Relaxed structures from a DFT study of CH3NH2 adsorbed on Mo/N-terminated β-Mo2N(001)

They can include metastable forms and reference structures, such as a clean host or a free molecule. Learned potentials proposed many of the starting structures, and made any amorphous part.

A slab (CH5Mo72N37), relaxed in rev-vdW-DF2 with the first 72 atoms held:
115
Lattice="12.0037 0 0 -3.0009 9.0027 0 0 0 27.5" pbc="T T F"
Mo 1.511 1.5 6
Mo 7.512 1.5 6
Mo -1.49 4.501 6
Mo 4.511 4.501 6
Mo 1.51 7.502 6
Mo 7.512 7.502 6
N 0.01 0 6.094
N 6.012 0 6.094
N 3.011 3.001 6.094
N 9.013 3.001 6.094
N 0.01 6.002 6.094
N 6.012 6.002 6.094
Mo 4.511 1.5 6.189
Mo 10.513 1.5 6.189
Mo 1.511 4.501 6.189
Mo 7.512 4.501 6.189
Mo -1.49 7.502 6.189
Mo 4.511 7.502 6.189
Mo 3.011 0 7.997
Mo 9.013 0 7.997
Mo 0.01 3.001 7.997
Mo 6.012 3.001 7.997
Mo 3.011 6.002 7.997
Mo 9.013 6.002 7.997
N 1.511 1.5 8.091
N 7.512 1.5 8.091
N -1.49 4.501 8.091
N 4.511 4.501 8.091
N 1.51 7.502 8.091
N 7.512 7.502 8.091
Mo 0.01 0 8.185
Mo 6.012 0 8.185
Mo 3.011 3.001 8.185
Mo 9.013 3.001 8.185
Mo 0.01 6.002 8.185
Mo 6.012 6.002 8.185
Mo 4.511 1.5 9.993
Mo 10.513 1.5 9.993
Mo 1.511 4.501 9.993
Mo 7.512 4.501 9.993
Mo -1.49 7.502 9.993
Mo 4.511 7.502 9.993
N 3.011 0 10.088
N 9.013 0 10.088
N 0.01 3.001 10.088
N 6.012 3.001 10.088
N 3.011 6.002 10.088
N 9.013 6.002 10.088
Mo 1.511 1.5 10.182
Mo 7.512 1.5 10.182
Mo -1.49 4.501 10.182
Mo 4.511 4.501 10.182
Mo 1.51 7.502 10.182
Mo 7.512 7.502 10.182
Mo 0.01 0 11.99
Mo 6.012 0 11.99
Mo 3.011 3.001 11.99
Mo 9.013 3.001 11.99
Mo 0.01 6.002 11.99
Mo 6.012 6.002 11.99
N 4.511 1.5 12.084
N 10.513 1.5 12.084
N 1.511 4.501 12.084
N 7.512 4.501 12.084
N -1.49 7.502 12.084
N 4.511 7.502 12.084
Mo 3.011 0 12.178
Mo 9.013 0 12.178
Mo 0.01 3.001 12.178
Mo 6.012 3.001 12.178
Mo 3.011 6.002 12.178
Mo 9.013 6.002 12.178
N 0.009 0.001 14.018
N 6.011 0 14.061
N 3.01 3 14.065
N 9.016 2.998 14.063
N 0.006 6.004 14.065
N 6.012 6.003 14.062
Mo 7.526 7.516 14.147
Mo 1.494 1.485 14.16
Mo 7.514 1.502 14.16
Mo -1.489 4.501 14.162
Mo 4.513 4.502 14.168
Mo 1.508 7.499 14.16
Mo 4.508 1.499 14.262
Mo 10.52 1.489 14.28
Mo 1.509 4.498 14.265
Mo 7.513 4.504 14.264
Mo -1.5 7.513 14.279
Mo 4.516 7.505 14.262
Mo 3.036 0.011 15.978
Mo 0.021 3.024 15.975
Mo 6.015 2.995 15.981
Mo 3.008 6.006 15.981
Mo 9.003 5.981 15.976
Mo 5.993 8.99 15.978
Mo 0.013 0.002 16.116
Mo 6.014 -0.001 16.059
Mo 3.026 3.017 16.062
Mo 9.009 2.999 16.059
Mo 0.008 6.008 16.063
Mo 5.995 5.984 16.062
N 1.523 1.51 16.297
N 7.511 1.5 16.326
N -1.491 4.499 16.328
N 4.511 4.5 16.338
N 1.514 7.502 16.325
N 7.503 7.493 16.282
N -2.959 8.896 18.376
H 8.331 8.194 18.611
H -2.054 8.473 18.611
H 10.862 1.553 18.907
H 0.615 1.852 18.907
C -0.165 1.126 19.172
H -0.124 0.929 20.255

A slab (CH5Mo72N37), relaxed in rev-vdW-DF2 with the first 72 atoms held:
115
Lattice="12.0037 0 0 -3.0009 9.0027 0 0 0 27.5" pbc="T T F"
Mo 1.511 1.5 6
Mo 7.512 1.5 6
Mo -1.49 4.501 6
Mo 4.511 4.501 6
Mo 1.51 7.502 6
Mo 7.512 7.502 6
N 0.01 0 6.094
N 6.012 0 6.094
N 3.011 3.001 6.094
N 9.013 3.001 6.094
N 0.01 6.002 6.094
N 6.012 6.002 6.094
Mo 4.511 1.5 6.189
Mo 10.513 1.5 6.189
Mo 1.511 4.501 6.189
Mo 7.512 4.501 6.189
Mo -1.49 7.502 6.189
Mo 4.511 7.502 6.189
Mo 3.011 0 7.997
Mo 9.013 0 7.997
Mo 0.01 3.001 7.997
Mo 6.012 3.001 7.997
Mo 3.011 6.002 7.997
Mo 9.013 6.002 7.997
N 1.511 1.5 8.091
N 7.512 1.5 8.091
N -1.49 4.501 8.091
N 4.511 4.501 8.091
N 1.51 7.502 8.091
N 7.512 7.502 8.091
Mo 0.01 0 8.185
Mo 6.012 0 8.185
Mo 3.011 3.001 8.185
Mo 9.013 3.001 8.185
Mo 0.01 6.002 8.185
Mo 6.012 6.002 8.185
Mo 4.511 1.5 9.993
Mo 10.513 1.5 9.993
Mo 1.511 4.501 9.993
Mo 7.512 4.501 9.993
Mo -1.49 7.502 9.993
Mo 4.511 7.502 9.993
N 3.011 0 10.088
N 9.013 0 10.088
N 0.01 3.001 10.088
N 6.012 3.001 10.088
N 3.011 6.002 10.088
N 9.013 6.002 10.088
Mo 1.511 1.5 10.182
Mo 7.512 1.5 10.182
Mo -1.49 4.501 10.182
Mo 4.511 4.501 10.182
Mo 1.51 7.502 10.182
Mo 7.512 7.502 10.182
Mo 0.01 0 11.99
Mo 6.012 0 11.99
Mo 3.011 3.001 11.99
Mo 9.013 3.001 11.99
Mo 0.01 6.002 11.99
Mo 6.012 6.002 11.99
N 4.511 1.5 12.084
N 10.513 1.5 12.084
N 1.511 4.501 12.084
N 7.512 4.501 12.084
N -1.49 7.502 12.084
N 4.511 7.502 12.084
Mo 3.011 0 12.178
Mo 9.013 0 12.178
Mo 0.01 3.001 12.178
Mo 6.012 3.001 12.178
Mo 3.011 6.002 12.178
Mo 9.013 6.002 12.178
N 0.011 6.001 14.018
N 3.009 3.004 14.062
N 9.013 3.002 14.062
Mo -1.476 4.515 14.149
N 6.011 6.002 14.062
N -2.987 9 14.064
N 3.011 9.001 14.064
Mo 1.509 1.5 14.156
Mo 7.513 1.502 14.168
Mo 4.508 4.5 14.164
Mo 1.495 7.486 14.158
Mo 7.515 7.506 14.16
Mo 4.51 1.497 14.264
Mo 10.515 1.504 14.265
Mo 1.501 4.51 14.28
Mo 7.516 4.504 14.262
Mo -1.482 7.491 14.279
Mo 4.508 7.5 14.262
Mo 3.02 0.025 15.976
Mo 0.001 2.981 15.978
Mo 6.008 3.006 15.981
Mo 3.032 6.016 15.975
Mo 8.992 5.989 15.977
Mo 6.014 8.998 15.981
Mo 6.025 0.018 16.062
Mo 3.011 3.002 16.058
Mo 8.998 2.982 16.062
Mo 0.011 6.005 16.116
Mo 6.014 6.001 16.059
Mo -2.989 8.998 16.062
N 1.51 1.502 16.323
N 7.511 1.5 16.338
N 4.511 4.502 16.329
N 10.504 4.491 16.284
N 1.519 7.514 16.294
N 7.511 7.503 16.324
N -0.095 6.043 18.377
H -0.781 5.318 18.619
H -0.537 6.94 18.609
H 1.584 4.894 18.918
H 1.855 6.655 18.896
C 1.142 5.867 19.173
H 0.948 5.918 20.256

A slab (CH5Mo72N37), relaxed in rev-vdW-DF2 with the first 72 atoms held:
115
Lattice="12.0037 0 0 -3.0009 9.0027 0 0 0 27.5" pbc="T T F"
Mo 1.511 1.5 6
Mo 7.512 1.5 6
Mo -1.49 4.501 6
Mo 4.511 4.501 6
Mo 1.51 7.502 6
Mo 7.512 7.502 6
N 0.01 0 6.094
N 6.012 0 6.094
N 3.011 3.001 6.094
N 9.013 3.001 6.094
N 0.01 6.002 6.094
N 6.012 6.002 6.094
Mo 4.511 1.5 6.189
Mo 10.513 1.5 6.189
Mo 1.511 4.501 6.189
Mo 7.512 4.501 6.189
Mo -1.49 7.502 6.189
Mo 4.511 7.502 6.189
Mo 3.011 0 7.997
Mo 9.013 0 7.997
Mo 0.01 3.001 7.997
Mo 6.012 3.001 7.997
Mo 3.011 6.002 7.997
Mo 9.013 6.002 7.997
N 1.511 1.5 8.091
N 7.512 1.5 8.091
N -1.49 4.501 8.091
N 4.511 4.501 8.091
N 1.51 7.502 8.091
N 7.512 7.502 8.091
Mo 0.01 0 8.185
Mo 6.012 0 8.185
Mo 3.011 3.001 8.185
Mo 9.013 3.001 8.185
Mo 0.01 6.002 8.185
Mo 6.012 6.002 8.185
Mo 4.511 1.5 9.993
Mo 10.513 1.5 9.993
Mo 1.511 4.501 9.993
Mo 7.512 4.501 9.993
Mo -1.49 7.502 9.993
Mo 4.511 7.502 9.993
N 3.011 0 10.088
N 9.013 0 10.088
N 0.01 3.001 10.088
N 6.012 3.001 10.088
N 3.011 6.002 10.088
N 9.013 6.002 10.088
Mo 1.511 1.5 10.182
Mo 7.512 1.5 10.182
Mo -1.49 4.501 10.182
Mo 4.511 4.501 10.182
Mo 1.51 7.502 10.182
Mo 7.512 7.502 10.182
Mo 0.01 0 11.99
Mo 6.012 0 11.99
Mo 3.011 3.001 11.99
Mo 9.013 3.001 11.99
Mo 0.01 6.002 11.99
Mo 6.012 6.002 11.99
N 4.511 1.5 12.084
N 10.513 1.5 12.084
N 1.511 4.501 12.084
N 7.512 4.501 12.084
N -1.49 7.502 12.084
N 4.511 7.502 12.084
Mo 3.011 0 12.178
Mo 9.013 0 12.178
Mo 0.01 3.001 12.178
Mo 6.012 3.001 12.178
Mo 3.011 6.002 12.178
Mo 9.013 6.002 12.178
N 0.007 0.003 14.06
N 6.016 0 14.059
N 3.01 3.001 14.062
N 9.014 2.998 14.057
N 0.011 6.003 14.062
N 6.012 6.007 14.058
Mo 1.51 1.502 14.159
Mo 7.513 1.5 14.166
Mo -1.487 4.499 14.155
Mo 4.51 4.504 14.152
Mo 1.511 7.501 14.158
Mo 7.511 7.503 14.165
Mo 4.513 1.504 14.261
Mo 10.519 1.505 14.268
Mo 1.51 4.501 14.266
Mo 7.512 4.501 14.261
Mo -1.492 7.498 14.262
Mo 4.507 7.499 14.269
Mo 3.011 0.001 15.982
Mo 9.012 0.002 16.031
Mo 0.011 2.998 15.981
Mo 6.008 3.002 15.988
Mo 3.018 6.011 15.988
Mo 9.019 6 15.989
Mo 3.014 2.995 16.061
Mo 9.007 3.03 16.051
Mo 0.006 6.005 16.062
Mo 6.012 5.965 16.055
Mo -2.961 9.001 16.055
Mo 2.975 9 16.055
N 1.517 1.502 16.331
N 7.494 1.514 16.306
N -1.481 4.497 16.327
N 4.5 4.498 16.323
N 1.5 7.498 16.33
N 7.531 7.481 16.306
N 5.984 8.896 18.303
H 6.778 8.283 18.525
H 5.136 8.357 18.514
H 8.156 1.739 18.896
H 9.94 1.68 18.877
C 9.03 1.118 19.131
H 9.031 0.885 20.208

A slab (CH5Mo72N37), relaxed in rev-vdW-DF2 with the first 72 atoms held:
115
Lattice="12.0037 0 0 -3.0009 9.0027 0 0 0 27.5" pbc="T T F"
Mo 1.511 1.5 6
Mo 7.512 1.5 6
Mo -1.49 4.501 6
Mo 4.511 4.501 6
Mo 1.51 7.502 6
Mo 7.512 7.502 6
N 0.01 0 6.094
N 6.012 0 6.094
N 3.011 3.001 6.094
N 9.013 3.001 6.094
N 0.01 6.002 6.094
N 6.012 6.002 6.094
Mo 4.511 1.5 6.189
Mo 10.513 1.5 6.189
Mo 1.511 4.501 6.189
Mo 7.512 4.501 6.189
Mo -1.49 7.502 6.189
Mo 4.511 7.502 6.189
Mo 3.011 0 7.997
Mo 9.013 0 7.997
Mo 0.01 3.001 7.997
Mo 6.012 3.001 7.997
Mo 3.011 6.002 7.997
Mo 9.013 6.002 7.997
N 1.511 1.5 8.091
N 7.512 1.5 8.091
N -1.49 4.501 8.091
N 4.511 4.501 8.091
N 1.51 7.502 8.091
N 7.512 7.502 8.091
Mo 0.01 0 8.185
Mo 6.012 0 8.185
Mo 3.011 3.001 8.185
Mo 9.013 3.001 8.185
Mo 0.01 6.002 8.185
Mo 6.012 6.002 8.185
Mo 4.511 1.5 9.993
Mo 10.513 1.5 9.993
Mo 1.511 4.501 9.993
Mo 7.512 4.501 9.993
Mo -1.49 7.502 9.993
Mo 4.511 7.502 9.993
N 3.011 0 10.088
N 9.013 0 10.088
N 0.01 3.001 10.088
N 6.012 3.001 10.088
N 3.011 6.002 10.088
N 9.013 6.002 10.088
Mo 1.511 1.5 10.182
Mo 7.512 1.5 10.182
Mo -1.49 4.501 10.182
Mo 4.511 4.501 10.182
Mo 1.51 7.502 10.182
Mo 7.512 7.502 10.182
Mo 0.01 0 11.99
Mo 6.012 0 11.99
Mo 3.011 3.001 11.99
Mo 9.013 3.001 11.99
Mo 0.01 6.002 11.99
Mo 6.012 6.002 11.99
N 4.511 1.5 12.084
N 10.513 1.5 12.084
N 1.511 4.501 12.084
N 7.512 4.501 12.084
N -1.49 7.502 12.084
N 4.511 7.502 12.084
Mo 3.011 0 12.178
Mo 9.013 0 12.178
Mo 0.01 3.001 12.178
Mo 6.012 3.001 12.178
Mo 3.011 6.002 12.178
Mo 9.013 6.002 12.178
N 0.01 0.001 14.018
N 6.012 0 14.06
N 3.01 3 14.064
N 9.016 2.999 14.063
N 0.007 6.004 14.065
N 6.013 6.003 14.062
Mo 7.527 7.516 14.149
Mo 1.494 1.485 14.159
Mo 7.515 1.501 14.16
Mo -1.489 4.501 14.162
Mo 4.513 4.502 14.168
Mo 1.509 7.499 14.159
Mo 4.508 1.498 14.261
Mo 10.52 1.489 14.28
Mo 1.509 4.498 14.265
Mo 7.513 4.504 14.264
Mo -1.5 7.513 14.279
Mo 4.516 7.505 14.262
Mo 3.036 0.012 15.977
Mo 0.022 3.023 15.975
Mo 6.015 2.995 15.981
Mo 3.008 6.006 15.981
Mo 9.003 5.981 15.976
Mo 5.993 8.99 15.979
Mo 0.013 0.001 16.116
Mo 6.013 -0.001 16.059
Mo 3.026 3.017 16.062
Mo 9.009 2.998 16.059
Mo 0.007 6.008 16.064
Mo 5.995 5.984 16.062
N 1.522 1.508 16.295
N 7.511 1.5 16.326
N -1.491 4.499 16.328
N 4.511 4.499 16.338
N 1.514 7.501 16.325
N 7.502 7.492 16.284
N -2.956 8.895 18.377
H 8.312 8.217 18.614
H -2.065 8.44 18.608
H 10.93 1.595 18.909
H 0.693 1.824 18.919
C -0.116 1.128 19.178
H -0.089 0.925 20.26

A slab (CH5Mo72N37), relaxed in rev-vdW-DF2 with the first 72 atoms held:
115
Lattice="12.0037 0 0 -3.0009 9.0027 0 0 0 27.5" pbc="T T F"
Mo 1.511 1.5 6
Mo 7.512 1.5 6
Mo -1.49 4.501 6
Mo 4.511 4.501 6
Mo 1.51 7.502 6
Mo 7.512 7.502 6
N 0.01 0 6.094
N 6.012 0 6.094
N 3.011 3.001 6.094
N 9.013 3.001 6.094
N 0.01 6.002 6.094
N 6.012 6.002 6.094
Mo 4.511 1.5 6.189
Mo 10.513 1.5 6.189
Mo 1.511 4.501 6.189
Mo 7.512 4.501 6.189
Mo -1.49 7.502 6.189
Mo 4.511 7.502 6.189
Mo 3.011 0 7.997
Mo 9.013 0 7.997
Mo 0.01 3.001 7.997
Mo 6.012 3.001 7.997
Mo 3.011 6.002 7.997
Mo 9.013 6.002 7.997
N 1.511 1.5 8.091
N 7.512 1.5 8.091
N -1.49 4.501 8.091
N 4.511 4.501 8.091
N 1.51 7.502 8.091
N 7.512 7.502 8.091
Mo 0.01 0 8.185
Mo 6.012 0 8.185
Mo 3.011 3.001 8.185
Mo 9.013 3.001 8.185
Mo 0.01 6.002 8.185
Mo 6.012 6.002 8.185
Mo 4.511 1.5 9.993
Mo 10.513 1.5 9.993
Mo 1.511 4.501 9.993
Mo 7.512 4.501 9.993
Mo -1.49 7.502 9.993
Mo 4.511 7.502 9.993
N 3.011 0 10.088
N 9.013 0 10.088
N 0.01 3.001 10.088
N 6.012 3.001 10.088
N 3.011 6.002 10.088
N 9.013 6.002 10.088
Mo 1.511 1.5 10.182
Mo 7.512 1.5 10.182
Mo -1.49 4.501 10.182
Mo 4.511 4.501 10.182
Mo 1.51 7.502 10.182
Mo 7.512 7.502 10.182
Mo 0.01 0 11.99
Mo 6.012 0 11.99
Mo 3.011 3.001 11.99
Mo 9.013 3.001 11.99
Mo 0.01 6.002 11.99
Mo 6.012 6.002 11.99
N 4.511 1.5 12.084
N 10.513 1.5 12.084
N 1.511 4.501 12.084
N 7.512 4.501 12.084
N -1.49 7.502 12.084
N 4.511 7.502 12.084
Mo 3.011 0 12.178
Mo 9.013 0 12.178
Mo 0.01 3.001 12.178
Mo 6.012 3.001 12.178
Mo 3.011 6.002 12.178
Mo 9.013 6.002 12.178
N 3.012 3 14.018
N 0.011 0.001 14.064
N 6.008 0.001 14.062
N 9.012 3 14.061
Mo 4.497 4.488 14.149
N 0.013 5.998 14.065
N 6.012 6 14.062
Mo 1.527 1.516 14.159
Mo 7.51 1.499 14.16
Mo -1.489 4.504 14.16
Mo 1.509 7.502 14.161
Mo 7.511 7.502 14.168
Mo 4.505 1.511 14.28
Mo 10.517 1.502 14.261
Mo 1.52 4.49 14.28
Mo 7.509 4.498 14.262
Mo -1.488 7.506 14.265
Mo 4.512 7.5 14.264
Mo 9.01 0.006 15.981
Mo -0.015 2.988 15.978
Mo 6.031 3.013 15.978
Mo 3.02 6.023 15.976
Mo 9.016 5.997 15.981
Mo -0.002 8.979 15.975
Mo 6.016 0.003 16.059
Mo 3.008 2.999 16.116
Mo 9.013 3.001 16.059
Mo 0.014 5.995 16.063
Mo 6.029 6.019 16.062
Mo 8.998 8.987 16.062
N 1.499 1.491 16.296
N 7.514 1.501 16.326
N -1.493 4.502 16.325
N 4.522 4.511 16.284
N 1.511 7.505 16.328
N 7.513 7.504 16.338
N 2.972 3.107 18.376
H 2.066 3.534 18.606
H 3.684 3.809 18.612
H 2.393 1.153 18.922
H 4.151 1.449 18.922
C 3.174 1.88 19.182
H 3.134 2.086 20.264
